Relaxed structures: P63/mmc La(0001) on P63/mmc SrIn2P2(0001)

9 cells of La(0001) on 7 of SrIn2P2(0001), with [1-210] along [5-4-10]; the film is strained by −3.4% and −3.4% in the plane and +5.1% along its normal. The learned potential PET-MAD placed the film on the substrate, for up to three pairs of terminations. DFT then relaxed up to 6 Å on each side of the interface, with the rest of the substrate held and the rest of the film rigid, and the same atoms of each slab alone.

The interface (In42La36P42Sr21), relaxed in r2SCAN+rVV10:
141
Lattice="-2.0538 10.6718 0 -8.2152 -7.1145 0 0 0 50.4" pbc="T T F"
In -8.216 -2.37 7.277
In -4.108 -2.37 7.277
In -6.162 1.188 7.277
In -2.054 1.188 7.277
In -8.216 4.745 7.277
In -4.108 4.745 7.277
In -2.054 8.302 7.277
P -8.215 -4.74 8.489
P -6.161 -1.183 8.489
P -2.054 -1.183 8.489
P -8.215 2.375 8.489
P -4.108 2.375 8.489
P -6.161 5.932 8.489
P -2.054 5.932 8.489
Sr -6.161 -3.556 10.416
Sr -8.215 0.002 10.416
Sr -4.107 0.002 10.416
Sr 0 0.002 10.416
Sr -6.161 3.559 10.416
Sr -2.054 3.559 10.416
Sr -4.107 7.116 10.416
P -8.215 -2.372 12.399
P -4.108 -2.372 12.399
P -6.161 1.186 12.399
P -2.054 1.186 12.399
P -8.215 4.743 12.399
P -4.108 4.743 12.399
P -2.054 8.3 12.399
In -8.215 -4.743 13.534
In -6.161 -1.186 13.534
In -2.054 -1.186 13.534
In -8.215 2.372 13.534
In -4.108 2.372 13.534
In -6.161 5.929 13.534
In -2.054 5.929 13.534
In -8.215 -4.743 16.312
In -6.161 -1.186 16.312
In -2.054 -1.186 16.312
In -8.215 2.372 16.312
In -4.108 2.372 16.312
In -6.161 5.929 16.312
In -2.054 5.929 16.312
P -8.215 -2.372 17.447
P -4.108 -2.372 17.447
P -6.161 1.186 17.447
P -2.054 1.186 17.447
P -8.215 4.743 17.447
P -4.108 4.743 17.447
P -2.054 8.3 17.447
Sr -6.161 -3.557 19.393
Sr -8.215 0 19.393
Sr -4.108 0 19.393
Sr 0 0 19.393
Sr -6.161 3.557 19.393
Sr -2.054 3.557 19.393
Sr -4.108 7.115 19.393
P -8.215 -4.743 21.339
P -6.161 -1.186 21.339
P -2.054 -1.186 21.339
P -8.215 2.372 21.339
P -4.108 2.372 21.339
P -6.161 5.929 21.339
P -2.054 5.929 21.339
In -8.215 -2.372 22.474
In -4.108 -2.372 22.474
In -6.161 1.186 22.474
In -2.054 1.186 22.474
In -8.215 4.743 22.474
In -4.108 4.743 22.474
In -2.054 8.3 22.474
In -8.215 -2.372 25.253
In -4.108 -2.372 25.253
In -6.161 1.186 25.253
In -2.054 1.186 25.253
In -8.215 4.743 25.253
In -4.108 4.743 25.253
In -2.054 8.3 25.253
P -8.215 -4.743 26.387
P -6.161 -1.186 26.387
P -2.054 -1.186 26.387
P -8.215 2.372 26.387
P -4.108 2.372 26.387
P -6.161 5.929 26.387
P -2.054 5.929 26.387
Sr -8.219 -7.075 28.293
Sr -6.16 -3.559 28.324
Sr -8.175 -0.015 28.292
Sr -4.096 0.026 28.344
Sr -2.081 3.556 28.349
Sr -4.14 7.087 28.294
Sr -6.145 3.532 28.354
P -2.052 8.299 30.033
P -8.262 -2.392 30.27
P -4.1 -2.311 30.264
P -8.167 4.705 30.284
P -6.139 1.151 30.363
P -2.037 1.221 30.353
P -4.148 4.733 30.375
In -1.905 -1.203 31.334
In -2.106 6.064 31.337
In -8.1 -4.752 31.405
In -6.223 -1.284 31.423
In -8.309 2.237 31.357
In -6.208 6.049 31.417
In -4.106 2.354 31.689
La -8.566 -2.345 33.709
La -3.876 -2.08 33.708
La -8.067 4.431 33.691
La -6.489 0.901 33.786
La -1.622 1.043 33.78
La -4.184 5.178 33.761
La -2.104 8.255 33.97
La -6.15 -3.551 34.923
La -4.127 2.362 34.987
La -8.768 -0.44 37.089
La -9.504 3.313 37.066
La -4.236 7.901 37.105
La -8.408 -4.038 37.22
La -5.435 -1.324 37.23
La -6.598 5.402 37.231
La -2.623 0.598 37.433
La -3.251 4.578 37.389
La -6.349 1.999 37.451
La -6.094 -3.533 40.227
La -3.356 -1.162 40.227
La -6.779 0.024 40.227
La -0.617 1.21 40.227
La -4.04 2.395 40.227
La -7.463 3.581 40.227
La -1.302 4.767 40.227
La -4.725 5.953 40.227
La -1.987 8.324 40.227
La -6.779 -5.524 43.178
La -4.04 -3.152 43.178
La -7.463 -1.966 43.178
La -1.302 -0.781 43.178
La -4.725 0.405 43.178
La -8.148 1.591 43.178
La -1.986 2.777 43.178
La -5.41 3.962 43.178
La -2.671 6.334 43.178

The strained slab of P63/mmc La(0001) alone (La36), relaxed in r2SCAN+rVV10:
36
Lattice="-2.0538 10.6718 0 -8.2152 -7.1145 0 0 0 22.4" pbc="T T F"
La -6.161 -3.45 6.7
La -3.438 -1.277 6.74
La -6.696 0.027 6.738
La -0.523 1.23 6.727
La -4.131 2.497 6.707
La -7.534 3.453 6.737
La -1.379 4.651 6.716
La -2.087 8.431 6.726
La -4.616 5.956 6.756
La -8.849 -0.314 9.497
La -2.666 0.865 9.491
La -6.777 5.596 9.507
La -8.126 -3.841 9.625
La -5.386 -1.516 9.636
La -6.072 2.067 9.645
La -9.488 3.238 9.634
La -3.311 4.405 9.646
La -4.036 8.007 9.647
La -6.062 -3.464 12.727
La -3.323 -1.092 12.727
La -6.746 0.093 12.727
La -0.585 1.279 12.727
La -4.008 2.465 12.727
La -7.431 3.651 12.727
La -1.269 4.836 12.727
La -4.692 6.022 12.727
La -1.954 8.394 12.727
La -6.746 -5.454 15.679
La -4.008 -3.083 15.679
La -7.431 -1.897 15.679
La -1.269 -0.711 15.679
La -4.692 0.475 15.679
La -8.115 1.66 15.679
La -1.954 2.846 15.679
La -5.377 4.032 15.679
La -2.639 6.403 15.679
